Relaxed structures from a DFT study of these cases:
- an O vacancy with added 2 H near the interface of amorphous Al2O3 on amorphous InGa3Zn2O8
- an O vacancy near the interface of amorphous Al2O3 on amorphous InGa3Zn2O8

They can include metastable forms and reference structures, such as a clean host or a free molecule. Learned potentials proposed many of the starting structures, and made any amorphous part.

A periodic cell (Al52Ga30In10O158Zn20), relaxed in r2SCAN:
270
Lattice="11 0 0 0 11 0 0 0 25.3497" pbc="T T T"
O 7.885 9.372 0.203
Ga 8.354 3.947 0.308
O 0.305 9.918 0.293
In 2.534 3.902 0.446
Zn 7.561 0.302 0.641
Zn 3.618 0.671 0.683
O 5.619 7.199 0.677
Ga 5.55 5.241 0.941
Ga 9.606 9.097 0.923
Ga 3.453 7.355 0.991
O 3.698 5.48 1.144
O 8.99 5.504 1.132
O 5.839 3.189 1.192
O 1.537 7.746 1.189
In 0.025 6.208 1.257
O 9.013 2.843 1.629
O 3.026 2.284 1.672
Zn 10.957 2.868 1.73
O 3.314 10.079 1.699
O 0.386 0.99 1.791
Zn 1.456 9.727 1.917
O 6.296 0.335 2.137
O 9.014 10.56 2.111
O 0.834 4.467 2.307
O 9.898 7.804 2.321
Ga 6.073 2.074 2.599
O 6.034 5.507 2.768
Zn 8.339 6.392 2.778
O 3.967 7.812 2.757
O 7.291 7.994 3.054
Ga 10.295 0.369 3.188
Zn 8.744 3.622 3.342
Ga 5.658 7.284 3.311
Ga 3.881 9.842 3.421
In 7.324 10.012 3.434
Ga 2.857 1.995 3.452
O 0.41 9.836 3.618
O 4.683 2.512 3.843
O 0.98 6.713 3.845
O 7.307 2.404 3.932
Zn 4.82 4.546 3.879
Ga 10.748 8.073 3.952
O 2.89 0.32 4.103
Ga 1.311 4.802 4.065
O 10.025 1.885 4.283
O 8.736 5.226 4.305
Zn 2.831 7.124 4.293
O 5.459 9.748 4.347
O 1.789 2.941 4.561
O 3.151 5.206 4.637
O 8.738 10.667 4.877
O 3.002 8.893 5.009
O 5.215 7.208 5.135
Ga 8.33 1.492 5.227
Zn 1.665 10.325 5.151
Ga 5.522 2.401 5.547
O 5.929 4.218 5.59
O 10.061 7.979 5.618
O 0.556 4.701 5.803
Zn 10.697 2.934 5.903
Ga 4.683 8.847 5.938
O 6.676 1.079 6.087
In 7.815 4.985 6.215
Zn 4.809 5.825 6.347
O 8.761 2.856 6.498
In 2.458 3.823 6.516
Zn 10.797 6.332 6.582
O 4.062 2.403 6.696
In 9.142 9.538 6.662
O 0.644 10.252 6.726
O 4.57 10.435 6.95
O 7.103 9.123 7.134
O 0.972 2.473 7.448
Ga 6.344 10.778 7.438
O 9.229 5.739 7.453
O 1.361 7.047 7.507
O 6.324 5.988 7.587
O 3.664 5.065 7.689
O 4.239 8.037 7.74
Zn 1.471 0.601 7.798
Ga 0.908 8.741 7.85
O 8.833 0.218 8.019
Ga 4.44 1.918 8.42
In 8.074 2.204 8.489
O 10.134 8.861 8.471
Ga 3.885 9.773 8.626
O 6.142 1.216 8.656
Zn 2.947 6.671 8.666
In 6.196 7.806 8.7
O 3.166 0.695 8.84
Ga 5.478 4.802 8.896
O 7.178 4.012 9.041
O 2.093 9.42 9.05
Zn 8.915 5.054 9.2
Ga 0.445 2.698 9.27
O 9.712 3.19 9.505
O 5.575 9.764 9.498
O 0.305 0.794 9.627
O 4.494 3.297 9.622
Ga 9.621 10.892 9.717
O 1.691 3.926 9.838
O 4.877 6.282 9.885
O 7.786 7.263 9.902
Ga 9.506 7.869 9.89
O 10.169 6.226 10.284
Zn 2.083 0.063 10.429
Zn 6.244 0.376 10.541
O 8.257 0.99 10.496
O 2.307 6.834 10.685
Ga 3.147 3.246 10.887
O 9.732 9.439 10.944
In 0.797 5.351 11.176
O 3.178 9.811 11.395
O 2.325 1.723 11.46
Zn 7.685 6.104 11.452
Ga 4.243 6.275 11.642
In 9.19 2.522 11.674
Ga 2.229 8.343 11.832
O 5.226 1.308 11.874
O 10.938 3.586 12.022
O 8.173 4.378 12.069
O 3.529 4.575 12.114
O 5.956 6.441 12.382
O 10.397 1.009 12.81
O 8.373 7.782 12.836
O 0.597 8.306 12.849
Ga 9.741 9.04 12.764
Zn 4.123 10.832 12.795
Ga 1.209 1.354 12.893
O 3.498 7.491 12.939
O 0.756 5.591 13.286
Ga 6.163 1.699 13.456
O 8.062 2.014 13.552
O 2.202 10.962 13.611
Ga 6.851 7.234 13.746
O 6.08 3.568 13.78
Al 0.131 4.01 13.775
Al 7.822 4.082 13.781
Zn 4.317 4.207 13.846
O 5.903 10.763 13.825
O 1.331 2.729 14.051
Al 0.726 7.071 14.149
O 9.636 10 14.324
Ga 9.408 0.945 14.518
O 9.509 3.999 14.546
O 7.649 5.753 14.637
Al 3.675 7.524 14.7
O 4.101 5.757 15.084
O 10.362 7.317 15.186
O 5.741 7.618 15.192
O 2.038 6.885 15.261
O 3.417 9.206 15.28
Al 2.129 10.468 15.283
Al 6.261 0.064 15.514
O 5.503 1.643 15.497
O 3.222 3.498 15.595
Al 8.873 6.5 15.691
Al 1.479 2.525 15.833
O 0.74 4.301 15.843
Al 2.394 5.162 15.818
Al 10.003 9.023 15.779
O 8.009 0.352 15.869
O 10.494 1.898 15.881
O 0.662 9.697 16.034
O 2.336 0.994 16.13
O 8.386 8.23 16.085
Al 9.831 3.594 16.334
Al 4.66 2.851 16.427
Al 5.287 6.107 16.36
O 5.74 9.784 16.599
O 5.623 4.35 16.824
Al 6.796 8.349 16.788
O 8.064 2.956 16.875
O 9.023 5.233 16.902
Al 4.12 9.227 16.952
O 4.191 7.438 17.196
Al 7.342 4.52 17.347
O 6.78 6.504 17.271
Al 8.052 1.269 17.391
O 2.574 5.284 17.582
O 2.883 10.173 17.651
O 1.552 2.611 17.787
Al 1.103 9.629 17.796
O 4.266 2.024 17.948
Al 2.647 1.031 18.024
O 10.333 3.519 18.177
Al 2.82 6.901 18.223
O 1.454 7.96 18.22
O 10.284 9.141 18.24
O 6.66 0.667 18.285
O 9.411 0.885 18.436
Al 1.219 4.337 18.384
O 0.889 0.251 18.517
Al 10.941 1.852 18.532
O 7.023 8.624 18.531
O 0.192 5.767 18.593
Al 9.536 5.085 18.958
Al 7.354 6.903 19.014
Al 10.811 7.476 19.017
O 7.604 4.819 19.085
O 9.082 6.887 19.15
Al 5.478 1.653 19.17
Al 9.558 10.365 19.369
O 4.688 9.342 19.504
Al 6.427 10.011 19.555
O 3.499 6.75 19.808
O 2.95 0.869 19.869
O 1.937 4.255 20.104
O 6.029 6.455 20.113
O 0.45 1.948 20.241
O 6.216 2.89 20.213
O 8.062 10.34 20.269
Al 1.195 0.213 20.417
O 5.588 0.483 20.524
Al 6.276 4.695 20.542
Al 4.927 7.841 20.559
O 2.132 9.63 20.594
Al 3.779 10.468 20.64
O 9.89 4.729 20.673
O 0.273 7.449 20.734
O 10.58 10.394 20.767
Al 3.027 5.456 20.88
Al 1.377 2.986 21.253
O 6.362 8.788 21.269
O 4.485 4.568 21.368
Al 6.708 1.701 21.6
Al 0.154 5.794 21.571
Al 1.801 8.135 21.565
O 3.713 8.188 21.874
Al 7.718 9.682 21.881
O 8.389 2.385 22.002
O 7.315 4.911 22.036
O 1.907 6.228 22
Al 8.986 4.228 22.115
O 1.129 0.467 22.244
O 2.773 2.505 22.308
O 0.468 3.952 22.405
O 3.965 10.909 22.475
Al 10.754 10.256 22.557
O 7.022 0.142 22.714
Al 4.24 3.41 22.689
O 9.188 9.112 22.711
O 9.878 5.982 22.834
O 5.726 2.482 22.87
Al 2.583 0.855 23.045
O 0.903 8.867 23.049
Al 6.685 5.778 23.444
O 5.102 6.369 23.384
Al 9.358 7.504 23.527
Al 4.291 7.877 23.477
Al 5.418 10.792 23.5
Al 8.839 1.797 23.615
O 10.108 0.584 23.921
O 9.358 3.624 23.978
O 7.669 7.156 23.978
O 5.505 9.108 24.048
Al 0.134 3.992 24.096
O 4.144 3.512 24.455
O 2.973 8.026 24.626
O 2.18 0.568 24.703
Al 5.777 2.568 24.769
O 6.751 4.628 24.84
Al 1.143 8.425 24.787
O 5.182 0.842 24.896
O 7.598 1.928 24.877
O 0.999 5.205 24.996
O 10.356 7.729 24.982
Al 6.676 8.207 25.042
O 0.62 2.634 25.124
Al 0.492 0.772 25.268
